Relaxed point defects in SbGaSe (Pbam)

Each is one defect in a periodic cell, named by the atoms that it adds and removes. Nearby atoms may have rearranged, and its site needn't be the most stable one. Unless it was free, the lattice is the bulk crystal's, which may come from another functional.

One Ga vacancy (Ga23Sb24Se24, charge +1), relaxed in r2SCAN+rVV10:
71
Lattice="-10.3139 0 0 0 0 -11.7852 0 -16.3761 0" pbc="T T T"
Sb -9.639 -14.495 -11.756
Se -4.664 -14.425 -11.782
Ga -8.38 -12.163 -11.767
Sb -4.463 -9.164 -11.779
Ga -6.126 -14.125 -9.891
Ga -0.998 -10.576 -9.862
Sb -8.159 -15.861 -9.794
Se -1.699 -12.861 -9.787
Se -6.86 -11.751 -9.834
Ga -9.389 -5.971 -9.817
Se -3.397 -4.579 -9.836
Se -8.468 -3.694 -9.846
Ga -4.167 -2.247 -9.813
Sb -2.27 -0.433 -9.825
Sb -2.702 -8.566 -9.672
Sb -7.561 -7.852 -9.738
Sb -9.616 -14.348 -7.896
Ga -3.185 -12.468 -7.92
Ga -8.35 -12.02 -7.876
Se -9.827 -10.079 -7.861
Sb -4.382 -10.068 -7.932
Sb -5.845 -6.53 -7.885
Ga -6.973 -4.103 -7.856
Ga -1.905 -4.142 -7.863
Se -5.694 -1.998 -7.859
Sb -0.683 -1.784 -7.889
Se -4.702 -14.433 -7.841
Se -0.537 -6.185 -7.836
Sb -8.247 -15.805 -5.891
Ga -6.212 -14.082 -5.875
Se -1.737 -12.842 -5.905
Se -6.897 -11.711 -5.861
Ga -0.995 -10.475 -5.894
Sb -2.958 -8.733 -5.876
Sb -7.432 -7.779 -5.904
Ga -9.31 -5.932 -5.901
Se -3.404 -4.571 -5.902
Se -8.461 -3.635 -5.904
Ga -4.167 -2.238 -5.898
Sb -2.217 -0.461 -5.906
Se -0.534 -6.186 -3.969
Se -4.713 -14.453 -3.923
Sb -9.679 -14.336 -3.869
Ga -3.186 -12.5 -3.887
Ga -8.365 -12.036 -3.868
Se -9.833 -10.084 -3.909
Sb -4.397 -10.106 -3.867
Sb -5.854 -6.531 -3.911
Ga -6.978 -4.103 -3.942
Ga -1.907 -4.145 -3.934
Se -5.695 -2.002 -3.934
Sb -0.687 -1.789 -3.921
Se -1.648 -12.924 -2.056
Sb -2.716 -8.597 -2.112
Sb -7.562 -7.855 -2.062
Sb -8.208 -15.855 -1.992
Ga -9.384 -5.968 -1.986
Se -3.398 -4.589 -1.964
Se -8.47 -3.688 -1.961
Ga -4.168 -2.256 -1.988
Sb -2.27 -0.447 -1.985
Ga -6.153 -14.155 -1.861
Se -6.871 -11.778 -1.911
Ga -0.994 -10.598 -1.926
Se -9.797 -10.165 -0.001
Sb -6.06 -6.657 -0.006
Se -0.564 -6.208 -0.012
Ga -1.9 -4.126 -0.006
Ga -6.981 -4.045 -0.008
Se -5.68 -2.005 -0.006
Sb -0.708 -1.749 -0.007

One Ga vacancy (Ga23Sb24Se24, charge -1), loosely relaxed in r2SCAN+rVV10:
71
Lattice="-10.3139 0 0 0 0 -11.7852 0 -16.3761 0" pbc="T T T"
Se -9.771 -10.16 -11.784
Ga -6.09 -14.162 -9.93
Ga -0.99 -10.549 -9.866
Sb -8.079 -15.887 -9.804
Se -1.745 -12.778 -9.815
Se -6.941 -11.82 -9.835
Ga -9.386 -5.966 -9.812
Se -3.395 -4.583 -9.836
Se -8.494 -3.68 -9.848
Ga -4.17 -2.251 -9.813
Sb -2.304 -0.409 -9.819
Sb -2.691 -8.527 -9.661
Sb -7.56 -7.852 -9.728
Se -4.633 -14.371 -7.874
Ga -3.177 -12.372 -7.938
Ga -8.431 -12.214 -7.872
Se -9.8 -10.15 -7.855
Sb -4.414 -9.993 -7.941
Sb -5.865 -6.498 -7.875
Ga -7 -4.084 -7.854
Ga -1.908 -4.123 -7.86
Se -5.69 -2.005 -7.867
Sb -0.714 -1.748 -7.872
Sb -9.627 -14.591 -7.833
Se -0.535 -6.17 -7.827
Sb -8.007 -15.898 -5.896
Ga -6.103 -14.102 -5.891
Se -1.789 -12.742 -5.89
Se -6.937 -11.785 -5.888
Ga -0.99 -10.437 -5.888
Sb -2.962 -8.692 -5.889
Sb -7.441 -7.772 -5.897
Ga -9.303 -5.911 -5.898
Se -3.405 -4.58 -5.899
Se -8.491 -3.607 -5.899
Ga -4.177 -2.245 -5.895
Sb -2.271 -0.433 -5.9
Sb -9.632 -14.599 -3.962
Se -0.533 -6.164 -3.969
Se -4.632 -14.384 -3.909
Ga -8.443 -12.219 -3.917
Se -9.799 -10.145 -3.919
Sb -4.43 -10.017 -3.861
Sb -5.873 -6.498 -3.906
Ga -7.004 -4.085 -3.936
Ga -1.913 -4.122 -3.931
Se -5.69 -2.008 -3.924
Sb -0.728 -1.744 -3.91
Ga -3.175 -12.384 -3.845
Sb -2.711 -8.539 -2.133
Sb -7.564 -7.852 -2.059
Sb -8.086 -15.894 -1.979
Se -1.731 -12.788 -1.969
Ga -9.383 -5.961 -1.983
Se -3.401 -4.588 -1.958
Ga -4.171 -2.253 -1.973
Sb -2.313 -0.405 -1.972
Ga -6.094 -14.174 -1.858
Se -6.951 -11.837 -1.949
Ga -0.993 -10.552 -1.913
Se -8.492 -3.674 -1.947
Sb -9.655 -14.607 -0.004
Se -4.588 -14.356 -0.001
Ga -8.442 -12.244 0
Sb -4.399 -9.151 -0.002
Sb -6.057 -6.657 0
Se -0.564 -6.193 -0.008
Ga -6.992 -4.055 -0.001
Ga -1.899 -4.103 -0.005
Se -5.686 -2.016 0
Sb -0.731 -1.709 -0.004

One Ga vacancy (Ga23Sb24Se24, charge -3), relaxed in r2SCAN+rVV10:
71
Lattice="-10.3139 0 0 0 0 -11.7852 0 -16.3761 0" pbc="T T T"
Se -4.585 -14.277 -11.782
Ga -8.467 -12.209 -11.784
Se -9.8 -10.15 -11.783
Ga -6.097 -14.136 -9.937
Ga -9.296 -5.873 -9.854
Ga -4.196 -2.217 -9.874
Sb -8.081 -15.866 -9.817
Se -1.714 -12.783 -9.779
Se -6.974 -11.805 -9.816
Ga -1.007 -10.523 -9.824
Sb -2.803 -8.605 -9.79
Se -3.372 -4.544 -9.835
Se -8.596 -3.555 -9.793
Sb -2.293 -0.408 -9.821
Sb -7.532 -7.838 -9.735
Se -4.643 -14.36 -7.883
Ga -3.187 -12.356 -7.938
Ga -8.455 -12.204 -7.854
Sb -4.416 -9.978 -7.909
Sb -5.89 -6.392 -7.914
Se -0.51 -6.178 -7.863
Ga -1.874 -4.122 -7.865
Ga -7.102 -4.014 -7.899
Se -5.685 -1.992 -7.874
Sb -9.626 -14.59 -7.827
Se -9.798 -10.142 -7.824
Sb -0.73 -1.717 -7.842
Sb -7.995 -15.903 -5.898
Ga -6.103 -14.099 -5.891
Se -1.816 -12.749 -5.885
Se -6.94 -11.789 -5.889
Ga -0.996 -10.45 -5.889
Sb -2.926 -8.669 -5.892
Sb -7.392 -7.7 -5.906
Ga -9.323 -5.913 -5.898
Se -3.38 -4.572 -5.899
Se -8.536 -3.592 -5.899
Ga -4.197 -2.254 -5.894
Sb -2.334 -0.418 -5.893
Sb -9.625 -14.604 -3.964
Se -9.791 -10.145 -3.959
Se -4.647 -14.359 -3.895
Ga -8.461 -12.214 -3.929
Sb -4.42 -9.977 -3.879
Sb -5.89 -6.412 -3.879
Se -0.514 -6.178 -3.936
Ga -1.885 -4.122 -3.924
Ga -7.093 -4.03 -3.902
Se -5.691 -1.998 -3.921
Sb -0.739 -1.716 -3.934
Ga -3.188 -12.355 -3.837
Sb -7.536 -7.842 -2.062
Sb -8.078 -15.875 -1.964
Se -1.702 -12.787 -2.001
Se -6.981 -11.814 -1.962
Ga -1.003 -10.524 -1.959
Sb -2.797 -8.604 -1.998
Se -3.387 -4.553 -1.959
Se -8.583 -3.565 -2.01
Sb -2.303 -0.41 -1.963
Ga -9.297 -5.877 -1.948
Ga -4.204 -2.221 -1.915
Ga -6.1 -14.14 -1.842
Sb -9.663 -14.578 -0.005
Sb -4.362 -9.872 -0.009
Sb -5.703 -7.153 -0.006
Se -0.526 -6.158 -0.008
Ga -6.887 -4.323 0.001
Ga -1.882 -4.102 -0.006
Se -5.716 -1.963 0
Sb -0.718 -1.709 -0.001

One Ga vacancy (Ga23Sb24Se24, charge -2, atomic moments summing to 0.5 μB), loosely relaxed in r2SCAN+rVV10:
71
Lattice="-10.3139 0 0 0 0 -11.7852 0 -16.3761 0" pbc="T T T"
Ga -8.442 -12.231 -11.784
Se -9.798 -10.18 -11.784
Ga -6.075 -14.146 -9.949
Sb -8.059 -15.876 -9.814
Se -1.77 -12.774 -9.812
Se -6.938 -11.815 -9.83
Ga -1.015 -10.542 -9.838
Sb -7.485 -7.791 -9.792
Ga -9.344 -5.934 -9.825
Se -3.4 -4.564 -9.83
Se -8.535 -3.624 -9.838
Ga -4.194 -2.234 -9.827
Sb -2.307 -0.409 -9.833
Sb -2.784 -8.6 -9.75
Se -4.636 -14.372 -7.881
Ga -3.186 -12.361 -7.933
Ga -8.419 -12.216 -7.867
Sb -4.419 -9.981 -7.896
Sb -5.88 -6.449 -7.872
Ga -7.05 -4.054 -7.864
Ga -1.904 -4.123 -7.856
Se -5.709 -1.987 -7.865
Sb -0.736 -1.732 -7.868
Sb -9.616 -14.594 -7.841
Se -9.777 -10.156 -7.849
Se -0.531 -6.173 -7.85
Sb -8.006 -15.9 -5.894
Ga -6.092 -14.113 -5.893
Se -1.791 -12.754 -5.894
Se -6.917 -11.801 -5.888
Ga -0.969 -10.454 -5.894
Sb -2.912 -8.686 -5.889
Sb -7.439 -7.743 -5.902
Ga -9.329 -5.916 -5.893
Se -3.409 -4.572 -5.899
Se -8.529 -3.599 -5.897
Ga -4.2 -2.244 -5.894
Sb -2.302 -0.432 -5.899
Sb -9.62 -14.6 -3.953
Se -4.634 -14.375 -3.904
Ga -3.181 -12.366 -3.856
Ga -8.427 -12.222 -3.92
Se -9.779 -10.158 -3.935
Sb -4.418 -9.988 -3.895
Sb -5.883 -6.454 -3.916
Se -0.531 -6.175 -3.941
Ga -7.049 -4.056 -3.922
Ga -1.905 -4.125 -3.933
Se -5.71 -1.988 -3.928
Sb -0.738 -1.735 -3.921
Sb -8.066 -15.883 -1.969
Se -1.762 -12.783 -1.972
Sb -2.784 -8.607 -2.032
Sb -7.486 -7.792 -2.001
Ga -9.344 -5.935 -1.961
Se -3.403 -4.569 -1.969
Se -8.536 -3.625 -1.957
Ga -4.197 -2.237 -1.961
Sb -2.309 -0.414 -1.964
Se -6.945 -11.824 -1.948
Ga -1.015 -10.548 -1.943
Ga -6.079 -14.153 -1.839
Sb -9.644 -14.597 -0.003
Se -4.557 -14.312 -0.002
Sb -4.346 -9.746 -0.002
Sb -5.877 -6.6 0
Se -0.554 -6.182 -0.002
Ga -6.997 -4.109 0
Ga -1.907 -4.115 -0.003
Se -5.717 -1.996 -0.002
Sb -0.733 -1.723 -0.001

One Sb vacancy (Ga24Sb23Se24, charge +1), relaxed in r2SCAN+rVV10:
71
Lattice="-10.3139 0 0 0 0 -11.7852 0 -16.3761 0" pbc="T T T"
Sb -5.854 -6.463 -11.783
Se -0.546 -6.224 -11.773
Ga -3.177 -12.44 -11.644
Sb -3.418 -9.874 -10.887
Ga -0.988 -10.629 -10.003
Se -6.959 -11.783 -9.88
Sb -8.071 -15.925 -9.823
Ga -6.179 -14.111 -9.827
Sb -7.437 -7.762 -9.832
Ga -9.34 -5.955 -9.815
Se -3.377 -4.609 -9.83
Se -8.542 -3.634 -9.829
Ga -4.2 -2.292 -9.826
Sb -2.299 -0.482 -9.836
Se -1.659 -13.006 -9.739
Se -9.927 -10.126 -7.991
Sb -4.6 -10.11 -8.024
Se -4.65 -14.433 -7.885
Ga -3.242 -12.433 -7.87
Ga -8.48 -12.175 -7.931
Sb -5.876 -6.445 -7.871
Se -0.562 -6.23 -7.874
Ga -7.059 -4.059 -7.858
Ga -1.888 -4.147 -7.863
Se -5.699 -2.008 -7.861
Sb -0.716 -1.754 -7.863
Sb -9.606 -14.6 -7.847
Se -6.939 -11.695 -5.99
Ga -1.061 -10.396 -5.957
Sb -3.002 -8.622 -6.048
Sb -8.003 -15.886 -5.9
Ga -6.149 -14.042 -5.942
Se -1.806 -12.724 -5.856
Sb -7.445 -7.751 -5.902
Ga -9.37 -5.965 -5.908
Se -3.378 -4.585 -5.902
Se -8.564 -3.644 -5.9
Ga -4.187 -2.27 -5.896
Sb -2.286 -0.459 -5.899
Sb -9.585 -14.577 -3.956
Se -4.634 -14.309 -3.972
Ga -8.433 -12.151 -3.956
Se -9.835 -10.106 -3.99
Ga -3.303 -12.253 -3.896
Sb -5.889 -6.441 -3.927
Se -0.567 -6.237 -3.924
Ga -7.065 -4.053 -3.934
Ga -1.892 -4.147 -3.933
Se -5.7 -2.003 -3.936
Sb -0.71 -1.757 -3.935
Sb -4.45 -9.847 -3.809
Sb -8.001 -15.911 -2.013
Ga -6.145 -14.061 -2.029
Se -6.921 -11.739 -1.996
Ga -0.954 -10.375 -1.966
Sb -7.438 -7.755 -1.962
Ga -9.358 -5.963 -1.959
Se -3.388 -4.582 -1.976
Se -8.552 -3.644 -1.966
Ga -4.195 -2.265 -1.967
Sb -2.289 -0.46 -1.98
Se -1.801 -12.682 -1.917
Sb -2.831 -8.516 -1.753
Sb -9.597 -14.65 -0.056
Ga -8.413 -12.271 -0.071
Se -4.672 -14.338 -0.02
Se -9.715 -10.186 -0.037
Ga -1.894 -4.154 -0.007
Ga -7.048 -4.074 -0.003
Se -5.706 -2.007 -0.004
Sb -0.72 -1.765 -0.012

One Sb vacancy (Ga24Sb23Se24, charge -1), relaxed in r2SCAN+rVV10:
71
Lattice="-10.3139 0 0 0 0 -11.7852 0 -16.3761 0" pbc="T T T"
Se -4.659 -14.429 -11.777
Sb -5.843 -6.495 -11.759
Se -0.541 -6.224 -11.768
Ga -7.021 -4.104 -11.777
Se -5.683 -2.033 -11.781
Sb -0.713 -1.754 -11.78
Ga -8.521 -12.137 -11.722
Sb -4.49 -10.083 -11.728
Se -9.981 -10.11 -11.63
Se -1.711 -12.927 -9.866
Sb -8.069 -15.883 -9.828
Ga -6.164 -14.078 -9.828
Se -6.974 -11.766 -9.791
Sb -7.433 -7.788 -9.812
Ga -9.323 -5.962 -9.825
Se -3.36 -4.616 -9.824
Se -8.513 -3.645 -9.818
Ga -4.178 -2.299 -9.818
Sb -2.293 -0.473 -9.814
Ga -1.184 -10.515 -9.628
Sb -3.601 -9.669 -8.679
Ga -3.223 -12.249 -7.968
Se -4.65 -14.263 -7.856
Se -0.534 -6.228 -7.879
Ga -1.874 -4.162 -7.854
Se -5.689 -2.042 -7.857
Sb -9.62 -14.614 -7.836
Ga -8.438 -12.231 -7.824
Se -9.778 -10.184 -7.837
Sb -5.846 -6.51 -7.844
Ga -7.03 -4.118 -7.848
Sb -0.71 -1.767 -7.85
Sb -2.764 -8.559 -5.987
Sb -8.01 -15.907 -5.893
Ga -6.149 -14.055 -5.873
Se -1.802 -12.7 -5.928
Se -6.956 -11.752 -5.871
Ga -0.957 -10.38 -5.856
Sb -7.441 -7.794 -5.886
Ga -9.348 -5.988 -5.896
Se -3.366 -4.605 -5.894
Se -8.537 -3.667 -5.895
Ga -4.174 -2.292 -5.89
Sb -2.288 -0.465 -5.889
Sb -4.409 -9.873 -4.058
Sb -9.613 -14.613 -3.949
Se -4.652 -14.31 -3.903
Ga -3.271 -12.262 -3.95
Ga -8.458 -12.206 -3.884
Se -9.817 -10.159 -3.855
Sb -5.877 -6.494 -3.913
Se -0.525 -6.233 -3.914
Ga -1.866 -4.165 -3.927
Ga -7.047 -4.101 -3.92
Se -5.688 -2.039 -3.928
Sb -0.706 -1.764 -3.924
Sb -8.021 -15.867 -1.968
Se -1.771 -12.756 -1.992
Se -3.365 -4.603 -1.965
Ga -4.173 -2.289 -1.963
Sb -2.286 -0.465 -1.969
Ga -6.161 -14.024 -1.931
Se -6.994 -11.707 -1.907
Ga -1.055 -10.407 -1.909
Sb -2.986 -8.663 -1.878
Sb -7.437 -7.785 -1.932
Ga -9.333 -5.964 -1.948
Se -8.522 -3.641 -1.948
Sb -9.627 -14.579 -0.025
Ga -3.267 -12.373 -0.023
Ga -1.87 -4.155 -0.001

One Sb vacancy (Ga24Sb23Se24, charge -3), loosely relaxed in r2SCAN+rVV10:
71
Lattice="-10.3139 0 0 0 0 -11.7852 0 -16.3761 0" pbc="T T T"
Se -4.606 -14.388 -11.775
Sb -5.862 -6.587 -11.762
Se -0.552 -6.271 -11.784
Ga -7.033 -4.181 -11.775
Se -5.701 -2.079 -11.783
Sb -0.7 -1.771 -11.78
Ga -3.257 -12.247 -11.737
Sb -4.322 -9.871 -11.647
Sb -8.079 -15.847 -9.818
Ga -6.132 -14.084 -9.826
Se -1.758 -12.53 -9.822
Se -6.927 -11.776 -9.827
Ga -2.013 -9.579 -9.814
Sb -7.473 -7.887 -9.822
Ga -9.348 -6.045 -9.821
Se -3.35 -4.63 -9.825
Se -8.547 -3.71 -9.825
Ga -4.179 -2.312 -9.821
Sb -2.286 -0.476 -9.822
Sb -4.298 -9.879 -8.005
Sb -9.609 -14.505 -7.857
Se -4.618 -14.379 -7.867
Ga -3.246 -12.25 -7.899
Se -9.775 -10.109 -7.862
Sb -5.861 -6.584 -7.873
Se -0.556 -6.273 -7.863
Ga -7.028 -4.178 -7.866
Ga -1.848 -4.182 -7.856
Se -5.7 -2.074 -7.862
Sb -0.699 -1.775 -7.859
Ga -8.438 -12.083 -7.839
Ga -0.875 -10.402 -5.955
Sb -8.047 -15.865 -5.915
Ga -6.097 -14.102 -5.899
Se -1.756 -12.718 -5.899
Se -6.874 -11.798 -5.869
Sb -2.825 -8.66 -5.93
Sb -7.414 -7.858 -5.883
Ga -9.329 -6.039 -5.9
Se -3.371 -4.618 -5.906
Se -8.542 -3.699 -5.912
Ga -4.181 -2.302 -5.895
Sb -2.278 -0.481 -5.896
Sb -9.592 -14.582 -3.93
Se -4.577 -14.382 -3.932
Ga -3.229 -12.28 -3.936
Ga -8.363 -12.203 -3.924
Se -9.76 -10.19 -3.925
Sb -4.39 -9.895 -3.949
Sb -5.866 -6.485 -3.928
Se -0.531 -6.257 -3.935
Ga -1.873 -4.195 -3.931
Ga -7.063 -4.125 -3.925
Se -5.701 -2.052 -3.928
Sb -0.71 -1.791 -3.926
Ga -6.087 -14.113 -1.957
Se -1.779 -12.719 -1.952
Se -6.834 -11.801 -1.985
Sb -7.409 -7.869 -1.981
Ga -9.324 -6.048 -1.959
Se -3.367 -4.62 -1.961
Ga -4.18 -2.305 -1.96
Sb -2.278 -0.482 -1.967
Sb -8.039 -15.876 -1.949
Ga -0.886 -10.409 -1.903
Sb -2.846 -8.672 -1.929
Se -8.546 -3.702 -1.949
Sb -9.594 -14.507 -0.016
Ga -8.426 -12.087 -0.049
Se -9.753 -10.109 -0.021
Ga -1.846 -4.181 -0.002

One Sb vacancy (Ga24Sb23Se24, charge -2, atomic moments summing to 0.5 μB), loosely relaxed in r2SCAN+rVV10:
71
Lattice="-10.3139 0 0 0 0 -11.7852 0 -16.3761 0" pbc="T T T"
Se -4.629 -14.411 -11.784
Se -9.818 -10.128 -11.777
Sb -5.853 -6.513 -11.773
Se -0.542 -6.245 -11.784
Ga -7.031 -4.117 -11.782
Sb -0.706 -1.769 -11.781
Sb -4.197 -9.87 -11.655
Sb -8.055 -15.875 -9.822
Ga -6.14 -14.087 -9.825
Se -1.796 -12.62 -9.826
Se -6.937 -11.78 -9.821
Ga -2.029 -9.929 -9.826
Sb -7.435 -7.822 -9.823
Ga -9.33 -6 -9.823
Se -3.368 -4.603 -9.829
Se -8.537 -3.666 -9.827
Ga -4.174 -2.276 -9.823
Sb -2.275 -0.457 -9.823
Sb -4.161 -9.868 -7.998
Sb -9.607 -14.552 -7.866
Se -4.625 -14.403 -7.864
Ga -3.248 -12.324 -7.858
Ga -8.472 -12.121 -7.856
Se -9.817 -10.14 -7.867
Sb -5.85 -6.505 -7.868
Se -0.542 -6.244 -7.866
Ga -1.866 -4.17 -7.858
Ga -7.033 -4.112 -7.861
Se -5.692 -2.029 -7.863
Sb -0.705 -1.77 -7.857
Sb -8.054 -15.901 -5.912
Ga -6.119 -14.128 -5.904
Se -1.753 -12.759 -5.882
Se -6.882 -11.814 -5.896
Ga -0.871 -10.444 -5.922
Sb -2.797 -8.669 -5.857
Sb -7.406 -7.8 -5.893
Ga -9.32 -5.995 -5.902
Se -3.375 -4.6 -5.9
Se -8.542 -3.657 -5.91
Ga -4.179 -2.278 -5.894
Sb -2.276 -0.464 -5.9
Sb -9.586 -14.591 -3.935
Se -4.612 -14.403 -3.928
Ga -3.242 -12.326 -3.932
Ga -8.354 -12.222 -3.926
Se -9.729 -10.204 -3.924
Sb -4.427 -9.946 -3.942
Sb -5.858 -6.45 -3.926
Se -0.517 -6.226 -3.933
Ga -1.876 -4.169 -3.93
Ga -7.056 -4.081 -3.928
Se -5.698 -2.012 -3.931
Sb -0.712 -1.769 -3.927
Ga -6.121 -14.128 -1.955
Se -1.761 -12.757 -1.969
Se -6.88 -11.813 -1.952
Sb -2.819 -8.675 -1.995
Sb -7.407 -7.809 -1.974
Ga -9.319 -6 -1.959
Se -3.377 -4.598 -1.972
Se -8.544 -3.659 -1.956
Ga -4.179 -2.275 -1.964
Sb -2.275 -0.461 -1.964
Sb -8.054 -15.899 -1.946
Ga -0.882 -10.442 -1.934
Sb -9.608 -14.552 -0.002
Ga -3.269 -12.316 -0.009
Ga -8.476 -12.119 -0.006
Ga -1.867 -4.17 -0.003
Se -5.693 -2.03 0.001

One Se vacancy (Ga24Sb24Se23, charge +2), relaxed in r2SCAN+rVV10:
71
Lattice="-10.3139 0 0 0 0 -11.7852 0 -16.3761 0" pbc="T T T"
Se -4.593 -14.379 -11.781
Sb -4.517 -9.952 -11.779
Se -1.701 -12.761 -9.87
Sb -2.953 -8.503 -9.896
Sb -7.44 -7.727 -9.853
Sb -7.96 -15.991 -9.764
Ga -6.09 -14.129 -9.802
Se -6.947 -11.784 -9.819
Ga -9.334 -5.916 -9.821
Se -3.379 -4.558 -9.827
Se -8.533 -3.6 -9.824
Ga -4.183 -2.24 -9.819
Sb -2.275 -0.444 -9.817
Ga -1.319 -10.422 -9.386
Sb -9.602 -14.663 -7.872
Ga -8.467 -12.261 -7.854
Se -9.779 -10.135 -7.854
Sb -4.363 -9.931 -7.857
Sb -5.876 -6.438 -7.86
Se -0.533 -6.197 -7.865
Ga -1.884 -4.134 -7.858
Ga -7.044 -4.039 -7.858
Se -5.684 -1.984 -7.854
Sb -0.702 -1.75 -7.859
Se -4.595 -14.354 -7.845
Ga -3.199 -12.352 -7.848
Sb -8.016 -15.937 -5.897
Ga -6.15 -14.082 -5.9
Se -1.714 -12.748 -5.884
Se -6.962 -11.76 -5.896
Ga -0.961 -10.402 -5.887
Sb -2.843 -8.573 -5.887
Sb -7.435 -7.734 -5.894
Ga -9.342 -5.932 -5.895
Se -3.376 -4.57 -5.898
Se -8.538 -3.617 -5.899
Ga -4.169 -2.249 -5.895
Sb -2.266 -0.445 -5.899
Se -4.603 -14.368 -3.951
Sb -9.587 -14.659 -3.918
Ga -3.234 -12.351 -3.946
Ga -8.445 -12.261 -3.931
Se -9.776 -10.149 -3.917
Sb -4.397 -9.929 -3.944
Sb -5.881 -6.432 -3.919
Se -0.534 -6.197 -3.927
Ga -1.885 -4.132 -3.933
Ga -7.048 -4.034 -3.931
Se -5.682 -1.984 -3.937
Sb -0.703 -1.748 -3.93
Ga -1.334 -10.432 -2.404
Sb -7.948 -15.996 -2.021
Ga -6.084 -14.132 -1.985
Se -6.933 -11.781 -1.96
Ga -9.337 -5.913 -1.967
Se -3.379 -4.557 -1.97
Se -8.536 -3.597 -1.972
Ga -4.183 -2.239 -1.967
Sb -2.275 -0.443 -1.978
Se -1.732 -12.767 -1.926
Sb -2.974 -8.514 -1.895
Sb -7.443 -7.723 -1.937
Sb -9.582 -14.852 -0.012
Ga -8.128 -12.68 -0.002
Ga -3.265 -12.307 0
Sb -5.867 -6.391 0
Se -0.528 -6.19 -0.002
Ga -1.892 -4.141 -0.002
Ga -7.047 -4.007 -0.002
Se -5.685 -1.958 -0.002
Sb -0.725 -1.749 -0.001

One Se vacancy (Ga24Sb24Se23, charge -2), loosely relaxed in r2SCAN+rVV10:
71
Lattice="-10.3139 0 0 0 0 -11.7852 0 -16.3761 0" pbc="T T T"
Se -4.539 -14.309 -11.772
Ga -8.433 -12.158 -11.777
Sb -5.882 -6.491 -11.78
Ga -1.897 -4.126 -11.783
Sb -0.719 -1.732 -11.782
Sb -9.583 -14.556 -11.736
Ga -3.019 -12.232 -11.731
Se -9.937 -10.282 -11.666
Sb -7.964 -15.869 -9.82
Ga -6.032 -14.071 -9.816
Se -6.904 -11.773 -9.818
Ga -1.659 -11.272 -9.838
Sb -2.855 -8.854 -9.829
Sb -7.471 -7.785 -9.826
Ga -9.341 -5.938 -9.824
Se -3.4 -4.567 -9.827
Se -8.55 -3.612 -9.825
Ga -4.186 -2.238 -9.821
Sb -2.289 -0.419 -9.822
Se -9.918 -10.269 -7.957
Sb -9.572 -14.564 -7.898
Se -4.526 -14.302 -7.866
Ga -8.431 -12.161 -7.861
Ga -2.973 -12.245 -7.925
Sb -5.882 -6.495 -7.861
Se -0.546 -6.181 -7.861
Ga -7.044 -4.085 -7.863
Ga -1.899 -4.128 -7.861
Se -5.699 -1.997 -7.858
Sb -0.724 -1.732 -7.853
Sb -4.485 -9.943 -7.797
Sb -8.022 -15.872 -5.917
Ga -6.083 -14.081 -5.943
Se -6.935 -11.786 -5.881
Ga -0.909 -10.432 -5.905
Sb -2.836 -8.629 -5.909
Sb -7.487 -7.77 -5.915
Ga -9.348 -5.92 -5.896
Se -3.397 -4.568 -5.898
Se -8.543 -3.6 -5.898
Ga -4.187 -2.245 -5.897
Sb -2.292 -0.429 -5.89
Se -1.723 -12.737 -5.788
Sb -9.583 -14.602 -3.928
Se -4.635 -14.347 -3.926
Ga -3.245 -12.29 -3.931
Ga -8.412 -12.21 -3.92
Se -9.722 -10.14 -3.918
Sb -4.405 -9.899 -3.94
Sb -5.923 -6.477 -3.928
Se -0.546 -6.178 -3.934
Ga -7.058 -4.063 -3.926
Ga -1.9 -4.129 -3.931
Se -5.697 -1.994 -3.928
Sb -0.716 -1.742 -3.931
Se -1.741 -12.732 -2.061
Se -6.928 -11.787 -1.956
Sb -2.835 -8.624 -1.961
Ga -9.345 -5.926 -1.963
Se -3.395 -4.567 -1.97
Se -8.551 -3.6 -1.971
Ga -4.186 -2.244 -1.959
Sb -2.283 -0.434 -1.973
Sb -8.042 -15.874 -1.928
Ga -6.092 -14.09 -1.908
Ga -0.917 -10.435 -1.944
Sb -7.482 -7.775 -1.949
Sb -4.506 -9.914 -0.087
Se -0.549 -6.181 -0.002
Ga -7.041 -4.078 -0.001
Se -5.696 -1.988 -0.002
